Computed properties of Rb3RhClF5 (Cm)

Rb3RhClF5 was derived from Rb3RhCl6 (P-3m1; itself a constructed crystal) by replacing 83.3% of the Cl by F in an ordered pattern.

How was it computed?
Our DFT code relaxed the cell in HSE06, with our DFT code's soft PAW datasets, plane waves to 420 eV, Gaussian smearing of 0.02 eV. That geometry also served for HLE17 (VASP). A copy was also relaxed with r2SCAN (our DFT code) and PBEsol (our DFT code).

Computing times, on virtual CPUs of a shared AMD EPYC server
Method | k-points | One run
HSE06 (our DFT code) | 5×5×4 | 61 s on 4 CPUs
HSE06 (VASP) | 3×3×3 | not given
PBEsol (our DFT code) | 5×5×4 | 57 s on 1 CPU
r2SCAN (our DFT code) | 5×5×4 | 87 s on 1 CPU
HLE17 (VASP) | 5×5×4 | not given
One run is the wall time to compute the 10-atom cell from scratch, at fixed geometry with those k-points, plus any analysis of its bands, orbitals and charges, which differs between methods. Semilocal runs correct the energies, forces and stresses of HSE06 (VASP) for a coarse k-mesh, and a single run's time leaves them out.

HLE17 is the meta-GGA TPSS with its exchange raised by a quarter and its correlation halved, for band gaps.

What does the calculation predict?
Method | Band gap (eV) | Formation energy (eV/atom) | Volume per atom (Å³) | Mean electronic permittivity
HSE06 | 4.27 | −2.351 | 25.22 | n/a
r2SCAN | 2.46 | −2.430 | 23.64 | n/a
HLE17 | 2.59 | n/a | n/a | n/a
PBEsol | 1.92 | −2.193 | 23.73 | 2.20

In HSE06 the gap is nearly direct.

What is known of its stability?
At 0 K, PBEsol finds it unstable, with imaginary vibration at the zone centre (down to 31i cm⁻¹).

Where are the atoms?
The crystal is monoclinic (Cm). Its primitive cell in fractional coordinates:
a, b, c = 6.501, 6.433, 7.046 Å; α, β, γ = 90°, 81.28°, 119.65°
F 0.1212 0.8442 0.656
F 0.8584 0.1434 0.3483
F 0.1212 0.277 0.656
F 0.8584 0.715 0.3483
F 0.6929 0.8464 0.6877
Cl 0.3523 0.1762 0.2699
Rb 0.9477 0.9739 0.9954
Rb 0.3778 0.6889 0.4139
Rb 0.6727 0.3364 0.6271
Rh 0.9974 0.9987 0.4972

Rh has 1 Cl at 2.34 and 5 F at 1.98 to 1.99 Å.